Relaxed structures: LaY3Ge2Mo2O16

Biaxial strain was applied to LaY3Ge2Mo2O16 in the (010) plane. Positive strain is tensile. Indices refer to the conventional cell of the ordered crystal (C2). On the tetragonal axes of the simpler crystal in which Y and La aren't told apart, (010) is of the type {001}. The atoms and the rest of the lattice relaxed, so that the only stress is the imposed one.

LaY3Ge2Mo2O16 (C2), relaxed in r2SCAN (VASP):
{"group": "C2", "cell": {"a": 7.302, "b": 11.151, "c": 7.275, "beta": 90.16}, "sites": [["Ge", "4c", 0.2478, 0.7504, 0.243], ["La", "2b", 0, 0.0012, 0.5], ["Mo", "2a", 0, 0.9907, 0], ["Mo", "2b", 0, 0.5054, 0.5], ["O", "4c", 0.0447, 0.839, 0.2708], ["O", "4c", 0.0469, 0.3317, 0.7957], ["O", "4c", 0.0489, 0.0837, 0.1924], ["O", "4c", 0.0592, 0.5809, 0.7096], ["O", "4c", 0.1941, 0.4158, 0.4468], ["O", "4c", 0.2021, 0.6643, 0.0432], ["O", "4c", 0.213, 0.9185, 0.9445], ["O", "4c", 0.2261, 0.1672, 0.5482], ["Y", "2a", 0, 0.5003, 0], ["Y", "4c", 0.2472, 0.2497, 0.242]]}

LaY3Ge2Mo2O16 (C2), relaxed in PBEsol (Quantum ESPRESSO):
{"group": "C2", "cell": {"a": 7.271, "b": 11.06, "c": 7.227, "beta": 90.24}, "sites": [["Ge", "4c", 0.2477, 0.7506, 0.2426], ["La", "2b", 0, 0.0017, 0.5], ["Mo", "2a", 0, 0.9892, 0], ["Mo", "2b", 0, 0.5051, 0.5], ["O", "4c", 0.0433, 0.8405, 0.2682], ["O", "4c", 0.0456, 0.3326, 0.7944], ["O", "4c", 0.0477, 0.0843, 0.1929], ["O", "4c", 0.0581, 0.5817, 0.7107], ["O", "4c", 0.1957, 0.4152, 0.4479], ["O", "4c", 0.2023, 0.6635, 0.0417], ["O", "4c", 0.2149, 0.9175, 0.9454], ["O", "4c", 0.2275, 0.1664, 0.5468], ["Y", "2a", 0, 0.5003, 0], ["Y", "4c", 0.2471, 0.2496, 0.242]]}

LaY3Ge2Mo2O16 (C2), -1.5% biaxial strain in the (010) plane, relaxed in r2SCAN (VASP):
{"group": "C2", "cell": {"a": 7.192, "b": 11.297, "c": 7.166, "beta": 90.16}, "sites": [["Ge", "4c", 0.2478, 0.7504, 0.2437], ["La", "2b", 0, 0.0015, 0.5], ["Mo", "2a", 0, 0.9903, 0], ["Mo", "2b", 0, 0.505, 0.5], ["O", "4c", 0.0439, 0.8393, 0.2705], ["O", "4c", 0.0458, 0.3317, 0.7947], ["O", "4c", 0.0489, 0.0836, 0.1932], ["O", "4c", 0.0598, 0.5802, 0.7113], ["O", "4c", 0.1957, 0.4158, 0.4469], ["O", "4c", 0.2021, 0.6645, 0.0431], ["O", "4c", 0.2151, 0.9187, 0.9438], ["O", "4c", 0.2266, 0.1674, 0.5465], ["Y", "2a", 0, 0.5005, 0], ["Y", "4c", 0.2473, 0.2497, 0.2424]]}

LaY3Ge2Mo2O16 (C2), -1.5% biaxial strain in the (010) plane, relaxed in PBEsol (Quantum ESPRESSO):
{"group": "C2", "cell": {"a": 7.159, "b": 11.21, "c": 7.122, "beta": 90.2}, "sites": [["Ge", "4c", 0.2476, 0.7507, 0.243], ["La", "2b", 0, 0.002, 0.5], ["Mo", "2a", 0, 0.9888, 0], ["Mo", "2b", 0, 0.5049, 0.5], ["O", "4c", 0.0424, 0.8409, 0.2681], ["O", "4c", 0.0446, 0.3326, 0.7938], ["O", "4c", 0.0477, 0.0841, 0.1936], ["O", "4c", 0.059, 0.5811, 0.7123], ["O", "4c", 0.1971, 0.4151, 0.448], ["O", "4c", 0.202, 0.6638, 0.0415], ["O", "4c", 0.217, 0.9176, 0.9447], ["O", "4c", 0.2281, 0.1666, 0.5455], ["Y", "2a", 0, 0.5005, 0], ["Y", "4c", 0.2471, 0.2496, 0.2425]]}

LaY3Ge2Mo2O16 (C2), +1.5% biaxial strain in the (010) plane, relaxed in r2SCAN (VASP):
{"group": "C2", "cell": {"a": 7.412, "b": 11.015, "c": 7.385, "beta": 90.16}, "sites": [["Ge", "4c", 0.2478, 0.7503, 0.2424], ["La", "2b", 0, 0.0012, 0.5], ["Mo", "2a", 0, 0.9909, 0], ["Mo", "2b", 0, 0.5053, 0.5], ["O", "4c", 0.046, 0.8389, 0.2714], ["O", "4c", 0.0482, 0.332, 0.7971], ["O", "4c", 0.0493, 0.084, 0.191], ["O", "4c", 0.0591, 0.5816, 0.7072], ["O", "4c", 0.1923, 0.4155, 0.4463], ["O", "4c", 0.2016, 0.6641, 0.0436], ["O", "4c", 0.2107, 0.9182, 0.9446], ["O", "4c", 0.2247, 0.1669, 0.5504], ["Y", "2a", 0, 0.5001, 0], ["Y", "4c", 0.2473, 0.2497, 0.2414]]}

LaY3Ge2Mo2O16 (C2), +1.5% biaxial strain in the (010) plane, relaxed in PBEsol (Quantum ESPRESSO):
{"group": "C2", "cell": {"a": 7.377, "b": 10.927, "c": 7.339, "beta": 90.2}, "sites": [["Ge", "4c", 0.2477, 0.7504, 0.2422], ["La", "2b", 0, 0.0014, 0.5], ["Mo", "2a", 0, 0.99, 0], ["Mo", "2b", 0, 0.5055, 0.5], ["O", "4c", 0.0444, 0.8402, 0.2692], ["O", "4c", 0.0469, 0.3327, 0.796], ["O", "4c", 0.048, 0.0846, 0.192], ["O", "4c", 0.0581, 0.5823, 0.7086], ["O", "4c", 0.1937, 0.415, 0.4474], ["O", "4c", 0.202, 0.6633, 0.0421], ["O", "4c", 0.2124, 0.9173, 0.9457], ["O", "4c", 0.2264, 0.1661, 0.5489], ["Y", "2a", 0, 0.5001, 0], ["Y", "4c", 0.2472, 0.2496, 0.2413]]}

LaY3Ge2Mo2O16 (C2), +3% biaxial strain in the (010) plane, relaxed in r2SCAN (VASP):
{"group": "C2", "cell": {"a": 7.521, "b": 10.89, "c": 7.494, "beta": 90.16}, "sites": [["Ge", "4c", 0.2479, 0.7502, 0.2418], ["La", "2b", 0, 0.0011, 0.5], ["Mo", "2a", 0, 0.9914, 0], ["Mo", "2b", 0, 0.5052, 0.5], ["O", "4c", 0.0477, 0.839, 0.2726], ["O", "4c", 0.05, 0.0845, 0.1892], ["O", "4c", 0.0501, 0.3326, 0.7992], ["O", "4c", 0.0596, 0.5824, 0.7043], ["O", "4c", 0.19, 0.4148, 0.4454], ["O", "4c", 0.2005, 0.6639, 0.0442], ["O", "4c", 0.2079, 0.9178, 0.9443], ["O", "4c", 0.2225, 0.1662, 0.5534], ["Y", "2a", 0, 0.4999, 0], ["Y", "4c", 0.2475, 0.2497, 0.2403]]}

LaY3Ge2Mo2O16 (C2), +3% biaxial strain in the (010) plane, relaxed in PBEsol (Quantum ESPRESSO):
{"group": "C2", "cell": {"a": 7.486, "b": 10.802, "c": 7.448, "beta": 90.2}, "sites": [["Ge", "4c", 0.2479, 0.7504, 0.2417], ["La", "2b", 0, 0.0013, 0.5], ["Mo", "2a", 0, 0.9905, 0], ["Mo", "2b", 0, 0.5052, 0.5], ["O", "4c", 0.0461, 0.8402, 0.2704], ["O", "4c", 0.0485, 0.3333, 0.7978], ["O", "4c", 0.0488, 0.0851, 0.1903], ["O", "4c", 0.0584, 0.5831, 0.7057], ["O", "4c", 0.1915, 0.4143, 0.4465], ["O", "4c", 0.201, 0.6631, 0.0427], ["O", "4c", 0.2096, 0.917, 0.9454], ["O", "4c", 0.2242, 0.1655, 0.5517], ["Y", "2a", 0, 0.4999, 0], ["Y", "4c", 0.2475, 0.2496, 0.2404]]}

LaY3Ge2Mo2O16 (C2), +3% biaxial strain in the (010) plane, other dimensions held, relaxed in r2SCAN (VASP):
{"group": "C2", "cell": {"a": 7.521, "b": 11.151, "c": 7.494, "beta": 90.16}, "sites": [["Ge", "4c", 0.248, 0.7503, 0.2425], ["La", "2b", 0, 0.0011, 0.5], ["Mo", "2a", 0, 0.9912, 0], ["Mo", "2b", 0, 0.5051, 0.5], ["O", "4c", 0.048, 0.8378, 0.2751], ["O", "4c", 0.0499, 0.3312, 0.8007], ["O", "4c", 0.0518, 0.0825, 0.1883], ["O", "4c", 0.0607, 0.581, 0.704], ["O", "4c", 0.1894, 0.4167, 0.4441], ["O", "4c", 0.1994, 0.6654, 0.0447], ["O", "4c", 0.2076, 0.919, 0.9428], ["O", "4c", 0.2197, 0.1675, 0.5532], ["Y", "2a", 0, 0.5003, 0], ["Y", "4c", 0.2473, 0.2498, 0.2395]]}

LaY3Ge2Mo2O16 (C2), +3% biaxial strain in the (010) plane, other dimensions held, relaxed in PBEsol (Quantum ESPRESSO):
{"group": "C2", "cell": {"a": 7.486, "b": 11.06, "c": 7.448, "beta": 90.2}, "sites": [["Ge", "4c", 0.2481, 0.7505, 0.2422], ["La", "2b", 0, 0.0013, 0.5], ["Mo", "2a", 0, 0.99, 0], ["Mo", "2b", 0, 0.5054, 0.5], ["O", "4c", 0.0465, 0.8392, 0.2728], ["O", "4c", 0.0482, 0.3317, 0.7997], ["O", "4c", 0.0507, 0.0829, 0.1892], ["O", "4c", 0.0598, 0.5818, 0.7054], ["O", "4c", 0.1907, 0.4163, 0.4451], ["O", "4c", 0.1996, 0.6647, 0.0431], ["O", "4c", 0.2094, 0.9181, 0.9437], ["O", "4c", 0.2212, 0.1667, 0.5515], ["Y", "2a", 0, 0.5002, 0], ["Y", "4c", 0.2471, 0.2496, 0.2393]]}
